Relaxed surfaces of In5As3Se3 (Pmm2)

Miller indices refer to the conventional cell with roughly a = 4.3 Å, b = 12.9 Å, c = 6.1 Å. A slab's termination, or an adsorbate's site, needn't be the most stable one. Unless it was free, the lattice is the bulk crystal's, which may come from another functional.

A (110) slab (12 As, 20 In and 12 Se atoms), relaxed in r2SCAN+rVV10 with the first 18 atoms held:
44
Lattice="11.9853 0 0 0 13.3091 0 0 0 22.3463" pbc="T T F"
In 5.936 7.836 9.79
In 11.928 7.836 9.79
In 2.972 1.39 9.86
In 8.965 1.39 9.86
As 1.432 9.894 10.479
As 7.424 9.894 10.479
Se 4.306 3.532 10.577
Se 10.299 3.532 10.577
In 5.991 11.97 11.173
In 11.984 11.97 11.173
Se 4.306 7.1 11.77
Se 10.299 7.1 11.77
As 1.432 0.738 11.868
As 7.424 0.738 11.868
In 2.972 9.241 12.486
In 8.965 9.241 12.486
In 5.936 2.796 12.556
In 11.928 2.796 12.556
As 1.766 2.071 7.585
Se 10.537 8.539 7.726
Se 4.627 8.882 7.766
In 1.054 12.838 7.781
As 6.782 1.202 8.027
In 2.984 10.686 8.442
Se 7.364 5.891 8.82
In 6.267 3.619 8.902
In 0.359 3.759 8.934
In 9.418 10.422 8.906
As 10.603 12.732 9.023
As 4.921 13.062 9
Se 1.551 5.966 9.096
Se 7.544 4.666 13.25
As 10.913 10.879 13.346
As 4.611 11.208 13.323
In 3.425 0.21 13.44
In 6.352 6.872 13.413
In 0.274 7.013 13.444
Se 1.372 4.74 13.526
In 8.977 13.254 13.904
As 0.79 9.43 14.319
Se 10.619 1.75 14.58
Se 4.544 2.093 14.62
In 7.047 11.103 14.565
As 7.758 8.561 14.762

A (110) slab (12 As, 20 In and 12 Se atoms), relaxed in r2SCAN+rVV10 with the first 25 atoms held:
44
Lattice="11.9853 0 0 0 13.3091 0 0 0 22.3463" pbc="T T F"
As 1.766 2.071 6.335
Se 10.537 8.539 6.476
Se 4.627 8.882 6.516
In 1.054 12.838 6.531
As 6.782 1.202 6.777
In 2.984 10.686 7.192
Se 7.364 5.891 7.57
In 6.267 3.619 7.652
In 0.359 3.759 7.684
In 9.418 10.422 7.656
As 4.921 13.062 7.75
Se 1.551 5.966 7.846
As 10.603 12.732 7.773
In 5.936 7.836 8.54
In 11.928 7.836 8.54
In 2.972 1.39 8.61
In 8.965 1.39 8.61
As 1.432 9.894 9.229
As 7.424 9.894 9.229
Se 4.306 3.532 9.327
Se 10.299 3.532 9.327
In 5.991 11.97 9.923
In 11.984 11.97 9.923
Se 4.306 7.1 10.52
Se 10.299 7.1 10.52
As 1.359 0.825 10.647
As 7.639 0.596 10.741
In 5.991 2.697 11.317
In 9.051 9.263 11.28
In 2.821 9.319 11.352
In 11.659 2.793 11.587
Se 7.57 4.619 11.967
In 6.373 6.829 12.099
As 10.933 10.917 12.117
As 4.562 11.237 12.066
In 3.359 0.242 12.182
In 0.183 7.016 12.288
Se 1.19 4.72 12.484
In 9.031 13.049 12.863
As 0.709 9.443 13.186
In 6.96 11.014 13.332
Se 4.556 2.077 13.37
As 7.759 8.509 13.491
Se 10.479 1.705 13.602

A (110) slab with H added as an adsorbate (12 As, 1 H, 20 In and 12 Se atoms, net moment 1 μB), relaxed in r2SCAN+rVV10 with the first 25 atoms held:
45
Lattice="11.9853 0 0 0 13.3091 0 0 0 22.3463" pbc="T T F"
As 1.766 2.071 6.335
Se 10.537 8.539 6.476
Se 4.627 8.882 6.516
In 1.054 12.838 6.531
As 6.782 1.202 6.777
In 2.984 10.686 7.192
Se 7.364 5.891 7.57
In 6.267 3.619 7.652
In 0.359 3.759 7.684
In 9.418 10.422 7.656
As 4.921 13.062 7.75
Se 1.551 5.966 7.846
As 10.603 12.732 7.773
In 5.936 7.836 8.54
In 11.928 7.836 8.54
In 2.972 1.39 8.61
In 8.965 1.39 8.61
As 1.432 9.894 9.229
As 7.424 9.894 9.229
Se 4.306 3.532 9.327
Se 10.299 3.532 9.327
In 5.991 11.97 9.923
In 11.984 11.97 9.923
Se 4.306 7.1 10.52
Se 10.299 7.1 10.52
As 1.425 0.75 10.664
As 7.548 0.681 10.711
In 5.924 2.742 11.332
In 2.862 9.251 11.34
In 9.093 9.345 11.317
In 11.85 2.782 11.389
Se 7.553 4.633 11.926
As 4.571 11.191 12.037
In 6.377 6.877 12.109
In 3.436 0.193 12.218
In 0.287 6.874 12.192
As 10.882 11.093 12.154
Se 1.327 4.594 12.412
In 8.998 12.905 12.603
H 9.217 2.783 13.078
As 1.124 9.023 13.31
Se 10.318 1.853 13.423
Se 4.517 2.102 13.398
In 6.911 11.04 13.424
As 7.77 8.529 13.495

A (110) slab with H added as an adsorbate (12 As, 1 H, 20 In and 12 Se atoms), relaxed in r2SCAN+rVV10 with the first 25 atoms held:
45
Lattice="11.9853 0 0 0 13.3091 0 0 0 22.3463" pbc="T T F"
As 1.766 2.071 6.335
Se 10.537 8.539 6.476
Se 4.627 8.882 6.516
In 1.054 12.838 6.531
As 6.782 1.202 6.777
In 2.984 10.686 7.192
Se 7.364 5.891 7.57
In 6.267 3.619 7.652
In 0.359 3.759 7.684
In 9.418 10.422 7.656
As 4.921 13.062 7.75
Se 1.551 5.966 7.846
As 10.603 12.732 7.773
In 5.936 7.836 8.54
In 11.928 7.836 8.54
In 2.972 1.39 8.61
In 8.965 1.39 8.61
As 1.432 9.894 9.229
As 7.424 9.894 9.229
Se 4.306 3.532 9.327
Se 10.299 3.532 9.327
In 5.991 11.97 9.923
In 11.984 11.97 9.923
Se 4.306 7.1 10.52
Se 10.299 7.1 10.52
As 1.382 0.777 10.613
As 7.503 0.684 10.731
In 2.877 9.228 11.321
In 9.12 9.37 11.286
In 5.923 2.802 11.37
In 11.727 2.728 11.511
Se 7.543 4.682 12.019
As 4.505 11.244 12.007
Se 1.454 4.506 12.147
In 0.343 6.736 12.108
In 6.372 6.913 12.106
In 3.357 0.257 12.184
As 10.858 11.116 12.158
In 9.296 13.163 12.432
In 6.89 11.083 13.236
Se 4.537 2.07 13.416
Se 10.331 1.933 13.473
As 1.455 8.634 13.459
As 7.792 8.59 13.474
H 2.51 7.613 13.892

A (110) slab with H added as an adsorbate (12 As, 1 H, 20 In and 12 Se atoms, net moment 1 μB), relaxed in r2SCAN+rVV10 with the first 25 atoms held:
45
Lattice="11.9853 0 0 0 13.3091 0 0 0 22.3463" pbc="T T F"
As 1.766 2.071 6.335
Se 10.537 8.539 6.476
Se 4.627 8.882 6.516
In 1.054 12.838 6.531
As 6.782 1.202 6.777
In 2.984 10.686 7.192
Se 7.364 5.891 7.57
In 6.267 3.619 7.652
In 0.359 3.759 7.684
In 9.418 10.422 7.656
As 4.921 13.062 7.75
Se 1.551 5.966 7.846
As 10.603 12.732 7.773
In 5.936 7.836 8.54
In 11.928 7.836 8.54
In 2.972 1.39 8.61
In 8.965 1.39 8.61
As 1.432 9.894 9.229
As 7.424 9.894 9.229
Se 4.306 3.532 9.327
Se 10.299 3.532 9.327
In 5.991 11.97 9.923
In 11.984 11.97 9.923
Se 4.306 7.1 10.52
Se 10.299 7.1 10.52
As 1.38 0.783 10.609
As 7.511 0.671 10.745
In 2.853 9.213 11.322
In 9.107 9.385 11.293
In 5.924 2.786 11.367
In 11.766 2.768 11.494
Se 7.544 4.657 12.034
As 4.456 11.246 11.97
Se 1.494 4.54 12.123
In 0.338 6.751 12.112
In 6.375 6.882 12.094
In 3.342 0.274 12.193
As 10.854 11.127 12.168
In 9.405 13.247 12.356
In 6.742 10.97 13.312
Se 4.544 2.066 13.426
Se 10.39 1.988 13.475
As 1.442 8.642 13.475
As 7.791 8.551 13.477
H 2.488 7.614 13.91

A (110) slab with H added as an adsorbate (12 As, 1 H, 20 In and 12 Se atoms, net moment 1 μB), relaxed in r2SCAN+rVV10 with the first 25 atoms held:
45
Lattice="11.9853 0 0 0 13.3091 0 0 0 22.3463" pbc="T T F"
As 1.766 2.071 6.335
Se 10.537 8.539 6.476
Se 4.627 8.882 6.516
In 1.054 12.838 6.531
As 6.782 1.202 6.777
In 2.984 10.686 7.192
Se 7.364 5.891 7.57
In 6.267 3.619 7.652
In 0.359 3.759 7.684
In 9.418 10.422 7.656
As 4.921 13.062 7.75
Se 1.551 5.966 7.846
As 10.603 12.732 7.773
In 5.936 7.836 8.54
In 11.928 7.836 8.54
In 2.972 1.39 8.61
In 8.965 1.39 8.61
As 1.432 9.894 9.229
As 7.424 9.894 9.229
Se 4.306 3.532 9.327
Se 10.299 3.532 9.327
In 5.991 11.97 9.923
In 11.984 11.97 9.923
Se 4.306 7.1 10.52
Se 10.299 7.1 10.52
As 1.388 0.786 10.646
As 7.615 0.61 10.723
In 5.902 2.565 11.258
In 9.108 9.355 11.303
In 2.855 9.305 11.354
In 11.715 2.744 11.551
Se 7.454 4.764 11.641
In 6.297 7.184 12.133
As 4.618 11.196 12.072
In 3.379 0.16 12.18
Se 1.38 4.587 12.248
In 0.326 6.855 12.167
As 10.892 11.074 12.16
In 9.22 13.093 12.672
H 7.78 4.442 13.039
As 1.088 9.036 13.29
Se 4.533 2.072 13.355
Se 10.257 1.982 13.503
As 7.814 8.619 13.544
In 7.02 11.224 13.467

A (110) slab with H added as an adsorbate (12 As, 1 H, 20 In and 12 Se atoms, net moment 1 μB), relaxed in r2SCAN+rVV10 with the first 25 atoms held:
45
Lattice="11.9853 0 0 0 13.3091 0 0 0 22.3463" pbc="T T F"
As 1.766 2.071 6.335
Se 10.537 8.539 6.476
Se 4.627 8.882 6.516
In 1.054 12.838 6.531
As 6.782 1.202 6.777
In 2.984 10.686 7.192
Se 7.364 5.891 7.57
In 6.267 3.619 7.652
In 0.359 3.759 7.684
In 9.418 10.422 7.656
As 4.921 13.062 7.75
Se 1.551 5.966 7.846
As 10.603 12.732 7.773
In 5.936 7.836 8.54
In 11.928 7.836 8.54
In 2.972 1.39 8.61
In 8.965 1.39 8.61
As 1.432 9.894 9.229
As 7.424 9.894 9.229
Se 4.306 3.532 9.327
Se 10.299 3.532 9.327
In 5.991 11.97 9.923
In 11.984 11.97 9.923
Se 4.306 7.1 10.52
Se 10.299 7.1 10.52
As 1.368 0.804 10.62
As 7.55 0.651 10.731
In 5.952 2.748 11.339
In 2.824 9.202 11.342
In 9.113 9.363 11.289
In 11.731 2.789 11.528
Se 7.561 4.628 12.014
As 4.426 11.261 11.959
In 6.376 6.835 12.081
In 3.328 0.317 12.214
Se 1.434 4.59 12.201
In 0.313 6.821 12.168
As 10.881 11.084 12.165
In 9.361 13.194 12.449
As 1.14 8.95 13.342
In 6.624 10.784 13.259
Se 4.578 2.079 13.428
Se 10.382 1.958 13.516
As 7.77 8.508 13.477
H 7.638 12.214 13.673
